Relaxed structures from a DFT study of interstitial H at the coincidence interface of C54 TiSi2(001) with bcc Ta(110)

They can include metastable forms and reference structures, such as a clean host or a free molecule. Learned potentials proposed many of the starting structures, and made any amorphous part.

A periodic cell (Si72Ta60Ti36), relaxed in r2SCAN with the first 33 atoms held:
168
Lattice="7.1153 4.1324 0 -7.2 12.3972 0 -0.6965 -0.1469 22.2986" pbc="T T T"
Ta 2.035 4.507 18.835
Ta 0.564 1.54 19.219
Ta -2.115 6.433 19.221
Ta 0.659 7.025 19.24
Ta 3.507 7.469 19.218
Ta -0.79 9.544 19.167
Ta -2.353 11.867 19.162
Ta -3.794 14.383 19.241
Ta -1.022 14.981 19.207
Ta -0.773 4.052 19.287
Ta 4.842 4.965 19.277
Ta -3.633 8.828 19.296
Ta 0.491 12.584 19.294
Ta 2.095 10.055 19.424
Ta -5.242 11.346 19.424
Si 4.44 3.232 21.324
Si -0.367 5.791 21.334
Si -2.848 10.268 21.32
Si -0.292 11.151 21.319
Si 2.057 1.671 21.457
Si -0.278 2.968 21.527
Ti 2.036 4.512 21.451
Si 4.355 6.055 21.519
Si -3.042 7.256 21.472
Si 2.013 7.353 21.452
Si -0.079 14.169 21.454
Ti -0.282 0.277 21.595
Ti -2.762 4.611 21.595
Ti -0.439 8.493 21.567
Ti -2.695 12.928 21.564
Ti -5.122 8.642 21.68
Si 1.973 9.988 21.915
Si -5.097 11.433 21.916
Si 3.978 3.995 1.298
Si 1.485 5.32 1.292
Ti -0.861 6.707 1.332
Ti -0.874 15.015 1.31
Ti 1.573 2.571 1.394
Si -0.776 3.962 1.383
Si 6.237 5.363 1.369
Ti 3.886 6.747 1.391
Si 1.533 8.115 1.372
Si -0.929 9.448 1.367
Si -0.803 12.273 1.354
Si -3.272 13.604 1.38
Si -3.207 8.124 1.488
Si 3.902 9.457 1.519
Ti -3.16 10.841 1.532
Ti 1.426 10.878 1.518
Si -5.635 12.267 1.519
Si 1.464 13.596 1.469
Ti -0.843 2.591 3.549
Ti 3.919 2.613 3.513
Si 1.578 4.002 3.495
Si 6.327 3.99 3.497
Si -0.896 5.326 3.529
Si 3.857 5.317 3.487
Ti 1.519 6.705 3.483
Si -0.833 8.126 3.514
Ti -0.858 10.87 3.53
Si -0.905 13.619 3.483
Si 1.515 1.231 3.588
Ti -3.214 6.717 3.609
Si 3.935 8.105 3.589
Si 1.489 9.429 3.565
Si -3.25 9.455 3.642
Ti -5.604 10.857 3.598
Si -3.215 12.281 3.584
Si 1.561 12.262 3.59
Ti 0.339 4.622 5.639
Ti 5.082 4.674 5.626
Si 2.732 6.05 5.626
Si 0.315 7.426 5.603
Si -6.871 11.587 5.646
Ti 0.309 12.941 5.645
Si -2.058 14.273 5.614
Si 0.376 1.928 5.716
Si -2.086 3.265 5.72
Si 2.674 3.26 5.66
Si -4.44 7.417 5.69
Ti 2.704 8.787 5.715
Si -4.381 10.202 5.725
Si 0.372 10.21 5.66
Si -2.09 11.527 5.71
Ti -4.455 12.923 5.699
Si -1.976 6.029 5.786
Ti -2.018 8.773 5.767
Si 0.269 6.076 7.607
Si 5.135 3.234 7.654
Si 0.291 14.358 7.685
Si 2.753 1.921 7.834
Ti 2.542 4.683 7.794
Si 5.06 6.019 7.808
Si 2.572 7.32 7.828
Ti -4.251 8.78 7.81
Ti 0.383 8.86 7.774
Si 2.758 10.255 7.804
Si 0.337 11.575 7.798
Ti 0.354 0.518 7.868
Si 0.199 3.256 7.901
Si -1.9 10.233 7.902
Si -4.446 11.552 7.869
Ti -2.056 12.953 7.859
Ti -2.142 4.629 8.003
Si -1.96 7.321 8.037
Si 3.966 3.851 9.574
Si -5.654 9.575 9.605
Ti 0.621 7.022 9.841
Si 2.708 8.783 9.815
Ti 1.431 2.297 9.947
Ti 1.571 11.043 9.946
Ti -0.9 14.981 9.859
Ti 3.816 6.525 9.967
Ti -3.115 11.082 9.964
Si 6.054 5.201 10.085
Si -5.641 12.026 10.139
Si -0.64 12.362 10.076
Si -3.254 13.772 10.133
Si -0.886 3.876 10.218
Si -0.635 9.45 10.19
Si -1.909 6.234 10.3
Si -3.511 8.582 10.379
Si 1.862 4.761 10.456
Ta 4.156 3.555 12.079
Ta -5.855 9.831 12.106
Ta -2.94 4.818 12.184
Ta -1.464 7.907 12.245
Ta 1.322 8.584 12.151
Ta -1.487 2.408 12.289
Ta -0.118 5.503 12.255
Ta -0.179 10.986 12.269
Ta -7.262 12.345 12.285
Ta -4.443 12.885 12.267
Ta -1.639 13.428 12.282
Ta -4.352 7.287 12.409
Ta 1.326 3.079 12.47
Ta 2.716 6.109 12.459
Ta -3.005 10.29 12.459
Ta 0.602 1.414 14.636
Ta -0.802 3.964 14.609
Ta 2.059 4.508 14.618
Ta 4.885 5.041 14.566
Ta -2.226 6.418 14.593
Ta 0.611 7.032 14.574
Ta 3.504 7.599 14.618
Ta -0.842 9.466 14.616
Ta 1.981 10.007 14.634
Ta -5.174 11.342 14.596
Ta -2.31 11.947 14.635
Ta 0.556 12.487 14.595
Ta -3.728 14.404 14.563
Ta -0.905 14.953 14.589
Ta -3.725 8.89 14.655
Ta -1.51 2.431 16.922
Ta 1.3 2.924 16.861
Ta 4.184 3.514 16.868
Ta -2.925 4.936 16.908
Ta -0.108 5.499 16.883
Ta 2.796 6.084 16.851
Ta -1.519 7.946 16.895
Ta 1.329 8.563 16.92
Ta -3.031 10.406 16.915
Ta -0.133 11.005 16.914
Ta -7.311 12.328 16.894
Ta -4.473 12.843 16.922
Ta -1.619 13.454 16.878
Ta -4.41 7.393 16.966
Ta -5.86 9.869 16.955

A slab (HSi72Ta60Ti36), relaxed in r2SCAN with the first 33 atoms held:
169
Lattice="7.1153 4.1324 0 -7.2 12.3972 0 0 0 33.49" pbc="T T F"
Ta 2.035 4.507 12.971
Ta -0.79 9.544 13.303
Ta -2.353 11.867 13.297
Ta -1.022 14.981 13.343
Ta 0.564 1.54 13.354
Ta 3.406 1.986 13.377
Ta -0.773 4.052 13.422
Ta 4.842 4.965 13.412
Ta -2.115 6.433 13.356
Ta 0.659 7.025 13.376
Ta 3.507 7.469 13.354
Ta -3.633 8.828 13.431
Ta 0.491 12.584 13.43
Ta 2.095 10.055 13.56
Ta -5.242 11.346 13.56
Si 4.44 3.232 15.46
Si -0.367 5.791 15.47
Si -2.848 10.268 15.456
Si -0.292 11.151 15.455
Si 2.057 1.671 15.593
Ti 2.036 4.512 15.587
Si -3.042 7.256 15.608
Si 2.013 7.353 15.588
Si -0.079 14.169 15.589
Si -0.278 2.968 15.663
Ti 6.833 4.409 15.73
Si 4.355 6.055 15.655
Ti -0.439 8.493 15.702
Ti 4.353 8.743 15.731
Ti -2.695 12.928 15.699
Ti 1.993 12.774 15.815
Si 1.973 9.988 16.05
Si -5.097 11.433 16.051
H 5.516 4.753 5.466
Ta 1.315 2.95 6.508
Ta 4.159 3.577 6.474
Ta -0.139 5.452 6.512
Ta 2.675 6.066 6.511
Ta 5.547 6.543 6.48
Ta -1.553 7.954 6.537
Ta 1.302 8.543 6.53
Ta 4.156 9.086 6.511
Ta -2.993 10.426 6.541
Ta -0.147 10.986 6.544
Ta 2.711 11.537 6.546
Ta -4.4 12.911 6.522
Ta -1.549 13.464 6.535
Ta 1.303 13.98 6.529
Ta -0.135 16.445 6.526
Ta 0.611 1.452 8.723
Ta 3.464 2.014 8.713
Ta -0.829 3.952 8.71
Ta 2.025 4.5 8.676
Ta 4.874 5.053 8.699
Ta 0.596 7.003 8.718
Ta 3.452 7.556 8.716
Ta -2.295 11.938 8.748
Ta -0.886 14.969 8.743
Ta -2.241 6.441 8.752
Ta -3.694 8.911 8.774
Ta -0.835 9.475 8.754
Ta 2.021 10.036 8.773
Ta -5.143 11.375 8.759
Ta 0.566 12.497 8.771
Ta 1.278 2.921 10.99
Ta 4.163 3.525 11.008
Ta 7.004 4.078 11.041
Ta -0.102 5.484 11.017
Ta 2.782 6.087 10.989
Ta 5.589 6.57 11.045
Ta -1.53 7.942 11.043
Ta 4.18 9.064 11.049
Ta -1.6 13.468 11.035
Ta 1.332 8.556 11.074
Ta -3.012 10.415 11.063
Ta -0.126 10.995 11.062
Ta 2.706 11.527 11.111
Ta -4.464 12.856 11.067
Ta 1.277 14.013 11.11
Si 3.285 3.852 17.742
Si 0.791 5.179 17.743
Ti 0.881 2.434 17.832
Si -1.466 3.817 17.815
Si 5.543 5.213 17.808
Ti -1.558 6.552 17.764
Ti 3.196 6.596 17.83
Si 0.838 7.955 17.815
Si -1.628 9.284 17.809
Si -1.504 12.128 17.797
Si -3.969 13.463 17.815
Ti -1.569 14.868 17.751
Si -3.9 7.971 17.906
Si -6.332 12.124 17.946
Si 0.767 13.449 17.896
Si 3.203 9.302 17.95
Ti -3.856 10.693 17.954
Ti 0.724 10.724 17.951
Si 5.645 3.849 19.942
Si 3.173 5.168 19.948
Si -1.501 7.951 19.949
Si -1.617 13.471 19.931
Si 0.833 1.084 20.007
Ti 3.228 2.47 19.956
Si 0.89 3.865 19.956
Si -1.582 5.171 19.96
Ti 0.84 6.559 19.962
Ti 5.587 6.581 19.977
Si 3.247 7.953 20.019
Si -3.962 9.303 20.042
Si 0.79 9.275 20.001
Ti -1.561 10.71 19.968
Ti 3.195 10.705 20.023
Si -3.913 12.139 20.004
Si 0.839 12.113 20.023
Ti 0.81 14.842 20.015
Si -0.299 1.787 22.099
Si 2.005 3.153 22.115
Ti -0.34 4.526 22.122
Ti 4.419 4.517 22.09
Si -2.669 5.899 22.139
Si 2.075 5.908 22.129
Si -0.387 7.233 22.125
Si 4.369 7.247 22.142
Ti -2.722 8.623 22.13
Ti 2.007 8.632 22.133
Si -5.082 10.038 22.13
Si -0.346 10.018 22.102
Si -2.792 11.385 22.106
Si 1.958 11.402 22.102
Ti -5.151 12.782 22.118
Ti -0.397 12.787 22.095
Si -2.741 14.175 22.083
Si -0.445 15.509 22.087
Si -0.322 3.123 24.247
Si 4.373 3.111 24.221
Ti 6.819 4.483 24.203
Si -2.928 7.253 24.248
Si 2.055 10.09 24.223
Si -0.39 11.396 24.216
Ti -2.754 12.788 24.245
Ti 1.996 12.782 24.245
Si -0.328 14.168 24.23
Si 2.084 1.778 24.251
Ti 2.026 4.542 24.343
Si -0.264 5.913 24.262
Si 4.471 5.871 24.253
Si 2 7.25 24.294
Ti 4.363 8.621 24.344
Ti -0.29 8.675 24.261
Si -2.697 10.009 24.279
Si -5.157 11.384 24.274
Si -1.833 6.254 26.088
Si -1.455 3.493 26.349
Si 2.459 8.848 26.268
Si -1.454 12.042 26.312
Ti -1.602 14.762 26.339
Ti 0.823 2.341 26.404
Si 3.311 3.682 26.447
Si 5.623 5.03 26.374
Ti 3.286 6.414 26.407
Ti 0.502 7.136 26.402
Si -1.586 9.446 26.422
Ti -3.9 10.703 26.391
Ti 0.792 10.737 26.375
Si -6.343 12.018 26.384
Si -4.053 13.464 26.356
Si 0.787 13.49 26.409
Si -4.218 8.123 26.622
Si 1.321 4.761 27.003

A slab (HSi72Ta60Ti36), relaxed in r2SCAN with the first 33 atoms held:
169
Lattice="7.1153 4.1324 0 -7.2 12.3972 0 0 0 33.49" pbc="T T F"
Ta 2.035 4.507 12.971
Ta -0.79 9.544 13.303
Ta -2.353 11.867 13.297
Ta -1.022 14.981 13.343
Ta 0.564 1.54 13.354
Ta 3.406 1.986 13.377
Ta -0.773 4.052 13.422
Ta 4.842 4.965 13.412
Ta -2.115 6.433 13.356
Ta 0.659 7.025 13.376
Ta 3.507 7.469 13.354
Ta -3.633 8.828 13.431
Ta 0.491 12.584 13.43
Ta 2.095 10.055 13.56
Ta -5.242 11.346 13.56
Si 4.44 3.232 15.46
Si -0.367 5.791 15.47
Si -2.848 10.268 15.456
Si -0.292 11.151 15.455
Si 2.057 1.671 15.593
Ti 2.036 4.512 15.587
Si -3.042 7.256 15.608
Si 2.013 7.353 15.588
Si -0.079 14.169 15.589
Si -0.278 2.968 15.663
Ti 6.833 4.409 15.73
Si 4.355 6.055 15.655
Ti -0.439 8.493 15.702
Ti 4.353 8.743 15.731
Ti -2.695 12.928 15.699
Ti 1.993 12.774 15.815
Si 1.973 9.988 16.05
Si -5.097 11.433 16.051
Ta 1.314 2.972 6.507
Ta 4.163 3.527 6.512
Ta -0.099 5.486 6.513
Ta 2.75 6.04 6.508
Ta 5.59 6.573 6.518
Ta -1.557 7.955 6.532
Ta 1.312 8.522 6.531
Ta 4.16 9.089 6.517
Ta -2.995 10.424 6.543
Ta -0.142 10.983 6.543
Ta 2.704 11.539 6.54
Ta -4.448 12.887 6.529
Ta -1.579 13.453 6.53
Ta 1.274 14.001 6.538
Ta -0.18 16.454 6.515
Ta 0.605 1.456 8.72
Ta -0.818 3.963 8.71
Ta 2.032 4.506 8.686
Ta 4.882 5.051 8.707
Ta -2.239 6.445 8.747
Ta 0.606 7.007 8.72
Ta 3.459 7.557 8.721
Ta -0.834 9.474 8.749
Ta -2.303 11.934 8.747
Ta -3.742 14.402 8.718
Ta -0.898 14.964 8.743
Ta -3.698 8.911 8.771
Ta 2.022 10.036 8.767
Ta -5.159 11.373 8.764
Ta 0.561 12.497 8.77
Ta 1.278 2.922 10.995
Ta 4.162 3.522 11.012
Ta 6.998 4.079 11.043
Ta -0.098 5.489 11.016
Ta 2.787 6.09 10.993
Ta 5.591 6.574 11.049
Ta -1.533 7.944 11.042
Ta 4.183 9.068 11.048
Ta -1.605 13.462 11.037
Ta 1.332 8.558 11.07
Ta -3.012 10.414 11.061
Ta -0.126 10.993 11.063
Ta 2.705 11.528 11.111
Ta -4.469 12.851 11.069
Ta 1.272 14.013 11.108
Si 3.286 3.853 17.739
Si 0.791 5.178 17.741
Ti 0.881 2.433 17.837
Si -1.466 3.813 17.815
Si 5.543 5.211 17.812
Ti -1.557 6.552 17.759
Ti 3.197 6.596 17.828
Si 0.841 7.957 17.813
Si -1.628 9.286 17.802
Si -1.502 12.13 17.794
Si -3.967 13.463 17.812
Ti -1.569 14.868 17.751
Si -3.896 7.972 17.905
Si 0.769 13.452 17.901
Si 3.204 9.303 17.951
Ti -3.854 10.694 17.952
Ti 0.728 10.726 17.954
Si -6.33 12.122 17.952
Ti 3.226 2.472 19.949
Si 5.645 3.848 19.942
Si 3.171 5.168 19.945
Si -1.498 7.952 19.936
Si -1.614 13.47 19.933
Si 0.832 1.082 20.018
Si 0.891 3.865 19.962
Si -1.574 5.169 19.953
Ti 0.842 6.558 19.956
Ti 5.592 6.576 19.983
Si 3.247 7.95 20.017
Si -3.963 9.306 20.038
Si 0.791 9.278 20.003
Ti -1.554 10.71 19.957
Ti 3.191 10.71 20.026
Si -3.915 12.139 19.998
Si 0.841 12.117 20.03
Ti 0.811 14.841 20.032
Si -0.295 1.78 22.129
Si 1.999 3.137 22.122
Ti -0.344 4.524 22.13
Ti 4.411 4.517 22.086
Si -2.665 5.875 22.105
Si 2.067 5.904 22.127
Si -0.38 7.233 22.108
Si 4.371 7.247 22.135
Ti -2.703 8.623 22.109
Ti 2.01 8.637 22.133
Si -5.082 10.01 22.144
Si -0.334 10.045 22.106
Si -2.783 11.373 22.078
Si 1.961 11.412 22.126
Ti -5.137 12.778 22.126
Ti -0.398 12.783 22.11
Si -2.741 14.196 22.062
Si -0.442 15.531 22.113
Si 4.369 3.114 24.213
Si 4.443 5.878 24.236
Si -2.874 7.238 24.186
Ti -0.279 8.673 24.226
Si -2.669 10.008 24.234
Si 2.054 10.091 24.231
Ti -2.757 12.79 24.177
Si -0.364 14.191 24.213
Si 2.104 1.759 24.278
Si -0.328 3.129 24.264
Ti 2.008 4.535 24.334
Ti 6.839 4.484 24.279
Si -0.27 5.939 24.257
Si 2.006 7.266 24.288
Ti 4.367 8.622 24.338
Si -5.122 11.364 24.261
Si -0.416 11.411 24.286
Ti 2.014 12.773 24.319
Si -1.855 6.247 26.123
Si 5.489 5.09 26.336
Si 2.475 8.88 26.269
Ti -3.854 10.63 26.343
Ti -1.595 14.804 26.334
Ti 0.816 2.306 26.399
Si -1.458 3.503 26.361
Si 3.294 3.693 26.436
Ti 3.249 6.426 26.401
Ti 0.5 7.155 26.384
Si -3.762 7.906 26.416
Si -1.507 9.445 26.376
Ti 0.87 10.847 26.431
Si -6.124 11.967 26.412
Si -1.632 12.166 26.366
Si -3.915 13.389 26.378
Si 0.663 13.46 26.407
Si 1.288 4.749 26.971
H 0.985 12.396 27.621

A slab (HSi72Ta60Ti36), relaxed in r2SCAN with the first 33 atoms held:
169
Lattice="7.1153 4.1324 0 -7.2 12.3972 0 0 0 33.49" pbc="T T F"
Ta 2.035 4.507 12.971
Ta -0.79 9.544 13.303
Ta -2.353 11.867 13.297
Ta -1.022 14.981 13.343
Ta 0.564 1.54 13.354
Ta 3.406 1.986 13.377
Ta -0.773 4.052 13.422
Ta 4.842 4.965 13.412
Ta -2.115 6.433 13.356
Ta 0.659 7.025 13.376
Ta 3.507 7.469 13.354
Ta -3.633 8.828 13.431
Ta 0.491 12.584 13.43
Ta 2.095 10.055 13.56
Ta -5.242 11.346 13.56
Si 4.44 3.232 15.46
Si -0.367 5.791 15.47
Si -2.848 10.268 15.456
Si -0.292 11.151 15.455
Si 2.057 1.671 15.593
Ti 2.036 4.512 15.587
Si -3.042 7.256 15.608
Si 2.013 7.353 15.588
Si -0.079 14.169 15.589
Si -0.278 2.968 15.663
Ti 6.833 4.409 15.73
Si 4.355 6.055 15.655
Ti -0.439 8.493 15.702
Ti 4.353 8.743 15.731
Ti -2.695 12.928 15.699
Ti 1.993 12.774 15.815
Si 1.973 9.988 16.05
Si -5.097 11.433 16.051
Ta 1.314 2.972 6.508
Ta 4.163 3.527 6.512
Ta -0.099 5.486 6.513
Ta 2.75 6.04 6.508
Ta 5.59 6.573 6.518
Ta -1.557 7.955 6.532
Ta 1.311 8.522 6.531
Ta 4.16 9.088 6.517
Ta -2.995 10.424 6.543
Ta -0.142 10.983 6.543
Ta 2.704 11.539 6.54
Ta -4.448 12.887 6.53
Ta -1.579 13.453 6.53
Ta 1.274 14.001 6.538
Ta -0.181 16.454 6.515
Ta 0.605 1.456 8.72
Ta -0.818 3.963 8.71
Ta 2.032 4.506 8.686
Ta 4.882 5.05 8.708
Ta -2.239 6.445 8.747
Ta 0.606 7.007 8.72
Ta 3.459 7.557 8.721
Ta -0.834 9.474 8.749
Ta -2.303 11.934 8.747
Ta -3.742 14.402 8.718
Ta -0.898 14.964 8.743
Ta -3.698 8.911 8.771
Ta 2.022 10.036 8.767
Ta -5.159 11.373 8.764
Ta 0.56 12.497 8.77
Ta 1.278 2.922 10.995
Ta 4.162 3.523 11.012
Ta 6.998 4.078 11.043
Ta -0.098 5.489 11.017
Ta 2.787 6.09 10.993
Ta 5.591 6.574 11.049
Ta -1.533 7.944 11.043
Ta 4.183 9.068 11.048
Ta -1.605 13.463 11.037
Ta 1.332 8.558 11.07
Ta -3.012 10.414 11.061
Ta -0.126 10.993 11.062
Ta 2.705 11.528 11.11
Ta -4.469 12.851 11.069
Ta 1.272 14.013 11.108
Si 3.284 3.849 17.742
Si 0.79 5.178 17.741
Ti 0.879 2.432 17.834
Si -1.467 3.815 17.811
Si 5.544 5.21 17.807
Ti -1.557 6.553 17.76
Ti 3.196 6.596 17.829
Si 0.839 7.958 17.813
Si -1.628 9.288 17.808
Si -1.504 12.128 17.798
Si -3.969 13.461 17.816
Ti -1.571 14.866 17.75
Si -3.896 7.973 17.908
Si -6.333 12.12 17.948
Si 0.765 13.448 17.898
Si 3.204 9.305 17.952
Ti -3.857 10.693 17.957
Ti 0.726 10.726 17.951
Si 5.645 3.845 19.939
Si 3.171 5.166 19.943
Si -1.503 7.953 19.942
Si -1.616 13.47 19.933
Si 0.834 1.081 20.009
Ti 3.227 2.468 19.957
Si 0.889 3.864 19.959
Si -1.576 5.17 19.953
Ti 0.841 6.558 19.956
Ti 5.587 6.578 19.971
Si 3.245 7.951 20.015
Si -3.969 9.305 20.048
Si 0.789 9.279 20.001
Ti -1.561 10.711 19.97
Ti 3.189 10.709 20.029
Si -3.915 12.137 20.009
Si 0.842 12.115 20.026
Ti 0.815 14.837 20.022
Si -0.302 1.788 22.094
Si 2.002 3.146 22.118
Ti -0.344 4.528 22.128
Ti 4.415 4.511 22.083
Si -2.667 5.877 22.108
Si 2.07 5.905 22.125
Si -0.382 7.236 22.116
Si 4.37 7.237 22.136
Ti -2.71 8.628 22.124
Ti 2.009 8.632 22.127
Si -0.335 10.032 22.099
Si -2.794 11.381 22.113
Si 1.961 11.418 22.125
Ti -5.155 12.774 22.128
Ti -0.4 12.78 22.1
Si -2.749 14.17 22.087
Si -0.445 15.502 22.084
Si -5.076 10.036 22.156
Si 4.368 3.108 24.217
Ti 6.807 4.487 24.185
Si 4.47 5.869 24.244
Si -2.881 7.234 24.199
Ti -0.269 8.682 24.245
Si 2.061 10.081 24.217
Si -0.381 11.41 24.23
Si -0.356 14.175 24.213
Si 2.086 1.77 24.267
Si -0.325 3.119 24.254
Ti 2.022 4.541 24.337
Si -0.266 5.929 24.262
Si 2.011 7.249 24.285
Ti 4.369 8.614 24.329
Si -2.687 10.005 24.276
Si -5.174 11.398 24.314
Ti -2.754 12.784 24.255
Ti 2.012 12.781 24.316
Si -1.856 6.235 26.121
Si 2.475 8.851 26.255
Si -1.478 11.996 26.326
Ti -1.593 14.766 26.334
Ti 0.83 2.344 26.411
Si -1.46 3.499 26.356
Si 3.31 3.681 26.438
Si 5.616 5.037 26.361
Ti 3.286 6.419 26.401
Ti 0.499 7.152 26.389
Si -3.851 7.862 26.427
Si -1.547 9.396 26.418
Ti -3.906 10.596 26.403
Ti 0.817 10.744 26.359
Si -6.444 12.052 26.399
Si -4.05 13.432 26.37
Si 0.813 13.6 26.441
Si 1.322 4.769 26.993
H -5.181 9.773 27.625

A slab (HSi72Ta60Ti36), relaxed in r2SCAN with the first 33 atoms held:
169
Lattice="7.1153 4.1324 0 -7.2 12.3972 0 0 0 33.49" pbc="T T F"
Ta 2.035 4.507 12.971
Ta -0.79 9.544 13.303
Ta -2.353 11.867 13.297
Ta -1.022 14.981 13.343
Ta 0.564 1.54 13.354
Ta 3.406 1.986 13.377
Ta -0.773 4.052 13.422
Ta 4.842 4.965 13.412
Ta -2.115 6.433 13.356
Ta 0.659 7.025 13.376
Ta 3.507 7.469 13.354
Ta -3.633 8.828 13.431
Ta 0.491 12.584 13.43
Ta 2.095 10.055 13.56
Ta -5.242 11.346 13.56
Si 4.44 3.232 15.46
Si -0.367 5.791 15.47
Si -2.848 10.268 15.456
Si -0.292 11.151 15.455
Si 2.057 1.671 15.593
Ti 2.036 4.512 15.587
Si -3.042 7.256 15.608
Si 2.013 7.353 15.588
Si -0.079 14.169 15.589
Si -0.278 2.968 15.663
Ti 6.833 4.409 15.73
Si 4.355 6.055 15.655
Ti -0.439 8.493 15.702
Ti 4.353 8.743 15.731
Ti -2.695 12.928 15.699
Ti 1.993 12.774 15.815
Si 1.973 9.988 16.05
Si -5.097 11.433 16.051
Ta 1.314 2.972 6.508
Ta 4.163 3.527 6.511
Ta -0.099 5.486 6.513
Ta 2.75 6.041 6.508
Ta 5.59 6.573 6.518
Ta -1.557 7.955 6.532
Ta 1.311 8.522 6.531
Ta 4.16 9.088 6.517
Ta -2.995 10.424 6.543
Ta -0.142 10.983 6.543
Ta 2.704 11.539 6.54
Ta -4.448 12.887 6.529
Ta -1.579 13.453 6.53
Ta 1.274 14.001 6.538
Ta -0.18 16.454 6.515
Ta 0.605 1.456 8.72
Ta -0.818 3.963 8.709
Ta 2.032 4.506 8.686
Ta 4.882 5.051 8.708
Ta -2.239 6.445 8.747
Ta 0.606 7.007 8.72
Ta 3.459 7.557 8.721
Ta -0.834 9.474 8.749
Ta -2.303 11.934 8.747
Ta -3.742 14.402 8.718
Ta -0.898 14.964 8.743
Ta -3.698 8.911 8.771
Ta 2.022 10.036 8.767
Ta -5.159 11.373 8.764
Ta 0.56 12.497 8.77
Ta 1.278 2.922 10.995
Ta 4.162 3.523 11.012
Ta 6.998 4.079 11.043
Ta -0.098 5.489 11.016
Ta 2.787 6.09 10.993
Ta 5.591 6.574 11.049
Ta -1.533 7.944 11.042
Ta 4.183 9.068 11.049
Ta -1.605 13.462 11.037
Ta 1.333 8.558 11.07
Ta -3.012 10.414 11.061
Ta -0.126 10.993 11.063
Ta 2.705 11.528 11.111
Ta -4.469 12.851 11.069
Ta 1.272 14.013 11.108
Si 3.285 3.856 17.741
Si 0.79 5.18 17.747
Ti 0.882 2.437 17.836
Si -1.464 3.815 17.82
Si 5.542 5.215 17.812
Ti -1.559 6.549 17.765
Ti 3.197 6.596 17.832
Si 0.839 7.951 17.816
Si -1.628 9.278 17.807
Si -1.503 12.126 17.79
Si -3.966 13.465 17.809
Ti -1.569 14.87 17.751
Si -3.9 7.967 17.904
Ti -3.854 10.691 17.946
Si -6.333 12.127 17.945
Si 0.77 13.45 17.896
Si 3.202 9.299 17.953
Ti 0.724 10.72 17.951
Ti 3.224 2.469 19.945
Si 5.639 3.849 19.946
Si -1.494 7.946 19.947
Si -1.614 13.469 19.925
Si 0.827 1.086 20.008
Si 0.885 3.868 19.968
Si -1.578 5.167 19.97
Si 3.171 5.168 19.952
Ti 0.841 6.56 19.971
Ti 5.586 6.58 19.989
Si 3.251 7.95 20.025
Si -3.959 9.305 20.027
Si 0.794 9.275 20.004
Ti -1.557 10.706 19.958
Ti 3.201 10.704 20.025
Si -3.916 12.139 19.987
Si 0.834 12.115 20.017
Ti 0.804 14.846 20.014
Si -0.301 1.774 22.117
Si 2.005 3.132 22.112
Ti -0.339 4.528 22.149
Ti 4.413 4.521 22.101
Si -2.665 5.893 22.145
Si 2.072 5.909 22.131
Si -0.384 7.233 22.145
Ti -2.723 8.629 22.103
Ti 2.01 8.63 22.137
Si -5.09 10.025 22.111
Si -0.343 10.021 22.111
Si -2.788 11.379 22.075
Si 1.953 11.399 22.088
Ti -5.139 12.779 22.105
Ti -0.399 12.785 22.093
Si -2.737 14.188 22.057
Si -0.441 15.522 22.1
Si 4.373 7.263 22.159
Si 4.372 3.099 24.22
Ti 6.826 4.474 24.246
Si -2.928 7.282 24.203
Si -2.706 10.014 24.243
Si 2.032 10.113 24.206
Si -5.122 11.361 24.232
Si -0.421 11.398 24.226
Ti -2.742 12.79 24.182
Ti 1.977 12.773 24.227
Si -0.322 14.167 24.233
Si 2.125 1.749 24.253
Si -0.297 3.106 24.251
Ti 2.027 4.52 24.315
Si -0.252 5.923 24.312
Si 4.435 5.882 24.259
Si 2.007 7.247 24.304
Ti -0.305 8.666 24.278
Ti 4.39 8.638 24.387
Si -1.821 6.503 26.095
Si 2.473 8.934 26.222
Si -6.225 11.914 26.338
Si -1.563 12.108 26.339
Ti 0.837 2.212 26.387
Si -1.429 3.37 26.355
Si 3.28 3.665 26.439
Si 5.506 5.033 26.376
Si -1.609 9.431 26.386
Ti -3.898 10.66 26.388
Ti 0.761 10.752 26.368
Si -3.917 13.386 26.362
Si 0.779 13.456 26.399
Ti -1.576 14.802 26.351
Ti 3.251 6.443 26.465
Ti 0.654 7.068 26.514
Si -4.148 8.056 26.544
Si 1.156 4.641 26.858
H 2.048 7 27.752
